Relaxed crystal structures

Nd3Cu4Ge4 (Immm), relaxed in r2SCAN:
{"group": "Immm", "cell": {"a": 4.31, "b": 6.711, "c": 14.273}, "sites": [["Nd", "2a", 0, 0, 0], ["Nd", "4j", 0.5, 0, 0.3662], ["Cu", "8l", 0, 0.3158, 0.3348], ["Ge", "4h", 0, 0.1873, 0.5], ["Ge", "4i", 0, 0, 0.2159]]}

Ac3Cu4Ge4 (Immm), relaxed in r2SCAN:
{"group": "Immm", "cell": {"a": 4.532, "b": 6.991, "c": 15.033}, "sites": [["Ac", "2a", 0, 0, 0], ["Ac", "4j", 0.5, 0, 0.3586], ["Cu", "8l", 0, 0.3261, 0.3453], ["Ge", "4h", 0, 0.1788, 0.5], ["Ge", "4i", 0, 0, 0.2128]]}

Ac3Cu4Ge4 (Immm), relaxed in r2SCAN:
{"group": "Immm", "cell": {"a": 4.348, "b": 4.448, "c": 24.753}, "sites": [["Ac", "2a", 0, 0, 0], ["Ac", "4j", 0.5, 0, 0.1538], ["Cu", "4i", 0, 0, 0.2501], ["Cu", "4j", 0.5, 0, 0.402], ["Ge", "4i", 0, 0, 0.4473], ["Ge", "4j", 0.5, 0, 0.3018]]}

Ac3Cu4Si4 (Immm), relaxed in r2SCAN:
{"group": "Immm", "cell": {"a": 4.258, "b": 4.361, "c": 24.791}, "sites": [["Ac", "2a", 0, 0, 0], ["Ac", "4j", 0.5, 0, 0.1517], ["Cu", "4i", 0, 0, 0.2508], ["Cu", "4i", 0, 0, 0.4477], ["Si", "4j", 0.5, 0, 0.3998], ["Si", "4j", 0.5, 0, 0.2999]]}

Ac3Cu4Si4 (I4/mmm), relaxed in r2SCAN:
{"group": "I4/mmm", "cell": {"a": 4.312, "c": 24.533}, "sites": [["Ac", "2a", 0, 0, 0], ["Ac", "4e", 0, 0, 0.3075], ["Cu", "8g", 0, 0.5, 0.0997], ["Si", "4e", 0, 0, 0.1533], ["Si", "4e", 0, 0, 0.4502]]}

Ac3Cu4Si4 (Pmmn), relaxed in r2SCAN:
{"group": "Pmmn", "origin": 1, "cell": {"a": 4.273, "b": 4.316, "c": 25.027}, "sites": [["Ac", "2a", 0, 0, 0.0604], ["Ac", "2b", 0, 0.5, 0.7951], ["Ac", "2b", 0, 0.5, 0.4014], ["Cu", "2a", 0, 0, 0.8952], ["Cu", "2a", 0, 0, 0.3026], ["Cu", "2a", 0, 0, 0.6981], ["Cu", "2a", 0, 0, 0.4999], ["Si", "2b", 0, 0.5, 0.1536], ["Si", "2b", 0, 0.5, 0.2533], ["Si", "2b", 0, 0.5, 0.6486], ["Si", "2b", 0, 0.5, 0.5491]]}

Y3Cu4Si4 (Pmmn), relaxed in r2SCAN:
{"group": "Pmmn", "origin": 1, "cell": {"a": 3.981, "b": 3.977, "c": 23.944}, "sites": [["Y", "2a", 0, 0, 0.0516], ["Y", "2b", 0, 0.5, 0.8081], ["Y", "2b", 0, 0.5, 0.3971], ["Cu", "2a", 0, 0, 0.9126], ["Cu", "2a", 0, 0, 0.2939], ["Cu", "2a", 0, 0, 0.7065], ["Cu", "2a", 0, 0, 0.5], ["Si", "2b", 0, 0.5, 0.1406], ["Si", "2b", 0, 0.5, 0.239], ["Si", "2b", 0, 0.5, 0.6524], ["Si", "2b", 0, 0.5, 0.5542]]}

Ac3Cu4Si4 (Immm), relaxed in r2SCAN:
{"group": "Immm", "cell": {"a": 4.271, "b": 4.354, "c": 74.295}, "sites": [["Ac", "2a", 0, 0, 0], ["Ac", "4i", 0, 0, 0.4335], ["Ac", "4i", 0, 0, 0.1319], ["Ac", "4j", 0.5, 0, 0.1822], ["Ac", "4i", 0, 0, 0.23], ["Cu", "4j", 0.5, 0, 0.0332], ["Cu", "4j", 0.5, 0, 0.4669], ["Cu", "4j", 0.5, 0, 0.0994], ["Cu", "4j", 0.5, 0, 0.4006], ["Cu", "4i", 0, 0, 0.3503], ["Cu", "4i", 0, 0, 0.2852], ["Si", "4i", 0, 0, 0.4832], ["Si", "4i", 0, 0, 0.0496], ["Si", "4i", 0, 0, 0.083], ["Si", "4i", 0, 0, 0.3836], ["Si", "4j", 0.5, 0, 0.3349], ["Si", "4j", 0.5, 0, 0.3015]]}

Ac3Cu4Si4 (Immm), relaxed in PBEsol:
{"group": "Immm", "cell": {"a": 4.226, "b": 4.297, "c": 73}, "sites": [["Ac", "2a", 0, 0, 0], ["Ac", "4i", 0, 0, 0.4328], ["Ac", "4i", 0, 0, 0.1333], ["Ac", "4j", 0.5, 0, 0.1838], ["Ac", "4i", 0, 0, 0.232], ["Cu", "4j", 0.5, 0, 0.0335], ["Cu", "4j", 0.5, 0, 0.4665], ["Cu", "4j", 0.5, 0, 0.1004], ["Cu", "4j", 0.5, 0, 0.3998], ["Cu", "4i", 0, 0, 0.3491], ["Cu", "4i", 0, 0, 0.2837], ["Si", "4i", 0, 0, 0.4829], ["Si", "4i", 0, 0, 0.05], ["Si", "4i", 0, 0, 0.0839], ["Si", "4i", 0, 0, 0.3826], ["Si", "4j", 0.5, 0, 0.3335], ["Si", "4j", 0.5, 0, 0.2999]]}

La3Cu4Si4 (Immm), relaxed in r2SCAN:
{"group": "Immm", "cell": {"a": 4.167, "b": 4.208, "c": 72.893}, "sites": [["La", "2a", 0, 0, 0], ["La", "4i", 0, 0, 0.4326], ["La", "4i", 0, 0, 0.1336], ["La", "4j", 0.5, 0, 0.1838], ["La", "4i", 0, 0, 0.2309], ["Cu", "4j", 0.5, 0, 0.0336], ["Cu", "4j", 0.5, 0, 0.4664], ["Cu", "4j", 0.5, 0, 0.1008], ["Cu", "4j", 0.5, 0, 0.3993], ["Cu", "4i", 0, 0, 0.3486], ["Cu", "4i", 0, 0, 0.2826], ["Si", "4i", 0, 0, 0.4833], ["Si", "4i", 0, 0, 0.0505], ["Si", "4i", 0, 0, 0.0839], ["Si", "4i", 0, 0, 0.3816], ["Si", "4j", 0.5, 0, 0.3332], ["Si", "4j", 0.5, 0, 0.2998]]}

Ac3Cu4Si4 (Immm), relaxed in r2SCAN:
{"group": "Immm", "cell": {"a": 4.279, "b": 4.437, "c": 24.24}, "sites": [["Ac", "2a", 0, 0, 0], ["Ac", "4j", 0.5, 0, 0.1532], ["Cu", "4i", 0, 0, 0.2503], ["Cu", "4j", 0.5, 0, 0.4019], ["Si", "4i", 0, 0, 0.449], ["Si", "4j", 0.5, 0, 0.3012]]}

Ac3Cu4Si4 (P-4m2), relaxed in r2SCAN:
{"group": "P-4m2", "cell": {"a": 4.35, "c": 12.15}, "sites": [["Ac", "1a", 0, 0, 0], ["Ac", "2g", 0, 0.5, 0.6943], ["Cu", "2g", 0, 0.5, 0.1976], ["Cu", "1d", 0, 0, 0.5], ["Cu", "1c", 0.5, 0.5, 0.5], ["Si", "2f", 0.5, 0.5, 0.1018], ["Si", "2g", 0, 0.5, 0.3981]]}
